Relaxed structures: Pnnm OsAs2(010) on Pmc21 InGaN2(100) [wurtzite (11-20)]

2 cells of OsAs2(010) on 1 of InGaN2(100), with [100] along [001]; the film is strained by +0.7% and −3.4% in the plane and +0.3% along its normal. The learned potential PET-MAD placed the film on the substrate, for up to three pairs of terminations. DFT then relaxed up to 6 Å on each side of the interface, with the rest of the substrate held and the rest of the film rigid, and the same atoms of each slab alone.

The interface (32 As, 14 Ga, 14 In, 28 N and 16 Os atoms), relaxed in r2SCAN+rVV10:
104
Lattice="5.4497 0 0 0 5.8485 0 0 0 60.48" pbc="T T F"
N 4.89 1.085 6.905
N 2.165 4.765 6.906
In 2.839 0.889 7.014
In 0.112 4.96 7.011
Ga 0.002 1.978 8.523
N 1.946 2.096 8.515
N 4.671 3.754 8.514
Ga 2.727 3.872 8.523
In 2.729 1.014 10.222
N 4.904 1.08 10.222
In 0.004 4.834 10.222
N 2.178 4.769 10.223
Ga 0.007 1.987 11.883
N 1.951 2.085 11.883
N 4.676 3.763 11.883
Ga 2.732 3.862 11.883
In 2.726 1.012 13.553
N 4.896 1.078 13.553
In 0.001 4.837 13.553
N 2.172 4.771 13.553
Ga 0.007 1.987 15.224
N 1.951 2.085 15.224
N 4.676 3.763 15.224
Ga 2.732 3.862 15.224
In 2.726 1.012 16.894
N 4.896 1.078 16.894
In 0.001 4.837 16.894
N 2.172 4.771 16.894
Ga 0.007 1.987 18.565
N 1.951 2.085 18.565
N 4.676 3.763 18.565
Ga 2.732 3.862 18.565
In 2.726 1.012 20.236
N 4.896 1.078 20.236
In 0.001 4.837 20.236
N 2.172 4.771 20.236
Ga 0.007 1.987 21.906
N 1.951 2.085 21.906
N 4.676 3.763 21.906
Ga 2.732 3.862 21.906
In 2.726 1.012 23.577
N 4.896 1.078 23.577
In 0.001 4.837 23.577
N 2.172 4.771 23.577
Ga 0.003 1.984 25.237
Ga 2.752 3.86 25.188
N 1.951 2.094 25.262
N 4.693 3.767 25.291
N 4.861 1.012 26.838
N 2.157 4.827 26.77
In 2.696 1.031 26.948
In 0.009 4.775 27.054
Ga 2.825 3.97 28.332
N 1.877 2.276 28.536
Ga 5.18 1.805 28.585
N 4.651 3.689 28.745
As 1.705 5.179 30.19
As 1.725 2.239 30.365
Os 5.387 0.813 30.966
Os 5.35 3.756 30.996
As 3.538 5.198 31.802
As 3.637 2.251 31.857
As 0.803 3.741 33.238
As 0.806 0.786 33.258
Os 2.613 2.263 34.071
Os 2.631 5.197 34.089
As 4.425 0.806 34.925
As 4.422 3.731 34.914
As 1.702 2.285 36.349
As 1.702 5.209 36.349
Os 5.344 0.803 37.185
Os 5.344 3.727 37.185
As 3.538 2.257 38.015
As 3.538 5.181 38.015
As 0.816 0.795 39.458
As 0.816 3.719 39.458
Os 2.622 2.263 40.289
Os 2.622 5.187 40.289
As 4.43 0.818 41.123
As 4.43 3.742 41.123
As 1.702 2.285 42.562
As 1.702 5.209 42.562
Os 5.344 0.803 43.398
Os 5.344 3.727 43.398
As 3.538 2.257 44.228
As 3.538 5.181 44.228
As 0.816 0.795 45.671
As 0.816 3.719 45.671
Os 2.622 2.263 46.502
Os 2.622 5.187 46.502
As 4.43 0.818 47.336
As 4.43 3.742 47.336
As 1.683 2.272 48.758
As 1.683 5.196 48.758
Os 5.353 0.809 49.598
Os 5.353 3.733 49.598
As 3.534 2.272 50.411
As 3.534 5.197 50.411
As 0.844 0.809 51.902
As 0.844 3.733 51.902
Os 2.699 2.27 52.581
Os 2.699 5.194 52.581
As 4.409 0.81 53.623
As 4.409 3.735 53.623

The strained slab of Pnnm OsAs2(010) alone (32 As and 16 Os atoms), relaxed in r2SCAN+rVV10:
48
Lattice="5.4497 0 0 0 5.8485 0 0 0 38.4" pbc="T T F"
As 1.66 2.317 7.403
As 1.66 5.241 7.404
Os 5.391 0.855 8.46
Os 5.391 3.779 8.46
As 3.514 2.317 9.131
As 3.514 5.241 9.131
As 0.794 0.855 10.618
As 0.794 3.779 10.618
Os 2.598 2.318 11.439
Os 2.598 5.242 11.439
As 4.387 0.854 12.275
As 4.387 3.778 12.275
As 1.68 2.328 13.706
As 1.68 5.252 13.706
Os 5.322 0.846 14.542
Os 5.322 3.77 14.542
As 3.517 2.3 15.372
As 3.517 5.224 15.372
As 0.794 0.838 16.815
As 0.794 3.762 16.815
Os 2.6 2.306 17.646
Os 2.6 5.23 17.646
As 4.408 0.861 18.48
As 4.408 3.785 18.48
As 1.68 2.328 19.919
As 1.68 5.252 19.919
Os 5.322 0.846 20.755
Os 5.322 3.77 20.755
As 3.517 2.3 21.585
As 3.517 5.224 21.585
As 0.794 0.838 23.028
As 0.794 3.762 23.028
Os 2.6 2.306 23.858
Os 2.6 5.23 23.858
As 4.408 0.861 24.693
As 4.408 3.785 24.693
As 1.661 2.315 26.115
As 1.661 5.239 26.115
Os 5.332 0.852 26.955
Os 5.332 3.776 26.955
As 3.512 2.316 27.768
As 3.512 5.24 27.768
As 0.822 0.852 29.259
As 0.822 3.776 29.259
Os 2.677 2.313 29.938
Os 2.677 5.237 29.938
As 4.387 0.854 30.98
As 4.387 3.778 30.98

The interface (32 As, 14 Ga, 14 In, 28 N and 16 Os atoms), relaxed in r2SCAN+rVV10:
104
Lattice="5.4497 0 0 0 5.8485 0 0 0 60.48" pbc="T T F"
N 1.891 2.066 6.793
N 4.616 3.784 6.789
Ga 0.09 2.215 7.116
Ga 2.816 3.635 7.115
In 2.705 0.974 8.428
In 5.43 4.876 8.426
N 4.872 1.088 8.533
N 2.149 4.763 8.533
Ga 0.01 2.002 10.206
N 1.956 2.067 10.155
Ga 2.736 3.847 10.205
N 4.682 3.783 10.153
In 2.726 1.012 11.841
N 4.896 1.078 11.841
In 0.001 4.837 11.841
N 2.172 4.771 11.841
Ga 0.007 1.987 13.511
N 1.951 2.085 13.511
N 4.676 3.763 13.511
Ga 2.732 3.862 13.511
In 2.726 1.012 15.182
N 4.896 1.078 15.182
In 0.001 4.837 15.182
N 2.172 4.771 15.182
Ga 0.007 1.987 16.852
N 1.951 2.085 16.852
N 4.676 3.763 16.852
Ga 2.732 3.862 16.852
In 2.726 1.012 18.523
N 4.896 1.078 18.523
In 0.001 4.837 18.523
N 2.172 4.771 18.523
Ga 0.007 1.987 20.193
N 1.951 2.085 20.193
N 4.676 3.763 20.193
Ga 2.732 3.862 20.193
In 2.726 1.012 21.864
N 4.896 1.078 21.864
In 0.001 4.837 21.864
N 2.172 4.771 21.864
Ga 0.007 1.987 23.535
N 1.951 2.085 23.535
N 4.676 3.763 23.535
Ga 2.732 3.862 23.535
N 4.881 1.038 25.181
In 0.036 4.823 25.166
N 2.195 4.81 25.196
In 2.712 1.048 25.253
Ga 5.423 1.956 26.788
N 1.903 2.221 26.839
N 4.681 3.703 26.795
Ga 2.791 3.974 26.916
In 0.292 4.6 28.367
N 2.347 4.989 28.529
N 5.238 0.878 28.567
In 2.117 1.317 28.753
As 4.623 0.785 30.297
As 4.649 3.594 30.425
Os 2.871 5.063 31.072
Os 2.849 2.151 31.16
As 1.061 0.7 31.925
As 1.059 3.633 31.979
As 3.74 5.092 33.334
As 3.737 2.183 33.409
Os 0.088 0.705 34.186
Os 0.12 3.637 34.229
As 1.911 5.1 35.031
As 1.899 2.163 35.06
As 4.633 0.719 36.477
As 4.633 3.643 36.477
Os 2.826 2.161 37.313
Os 2.826 5.085 37.313
As 1.02 0.691 38.143
As 1.02 3.615 38.143
As 3.747 2.153 39.586
As 3.747 5.077 39.586
Os 0.104 0.697 40.416
Os 0.104 3.621 40.416
As 1.912 2.176 41.251
As 1.912 5.1 41.251
As 4.633 0.719 42.69
As 4.633 3.643 42.69
Os 2.826 2.161 43.526
Os 2.826 5.085 43.526
As 1.02 0.691 44.356
As 1.02 3.615 44.356
As 3.747 2.153 45.798
As 3.747 5.077 45.798
Os 0.104 0.697 46.629
Os 0.104 3.621 46.629
As 1.912 2.176 47.464
As 1.912 5.1 47.464
As 4.614 0.706 48.886
As 4.614 3.63 48.886
Os 2.835 2.167 49.726
Os 2.835 5.091 49.726
As 1.016 0.706 50.539
As 1.016 3.631 50.539
As 3.775 2.167 52.03
As 3.775 5.091 52.03
Os 0.181 0.704 52.709
Os 0.181 3.628 52.709
As 1.89 2.169 53.75
As 1.89 5.093 53.75
